Relaxed structures from a DFT study of gaseous ZrBr2; name: zirconium dibromide

They can include metastable forms and fragments. An ion may have rearranged or come apart. Learned potentials proposed many of the starting structures.

The neutral form of ZrBr2 (2 Br and 1 Zr atoms, triplet), relaxed in ωB97X-D3(BJ):
3
pbc="F F F"
Zr -0.106 -0.378 0.235
Br 2.314 0.044 0.67
Br -2.208 0.333 -0.905

The cation of ZrBr2 (2 Br and 1 Zr atoms, charge +1, doublet), relaxed in ωB97X-D3(BJ):
3
pbc="F F F"
Zr -0.242 -0.723 0.465
Br 1.961 0.202 0.477
Br -1.719 0.521 -0.942

The anion of ZrBr2 (2 Br and 1 Zr atoms, charge -1, doublet), relaxed in ωB97X-D3(BJ):
3
pbc="F F F"
Zr 0.004 0.001 0.001
Br -0.895 2.394 -0.096
Br 0.891 -2.395 0.095
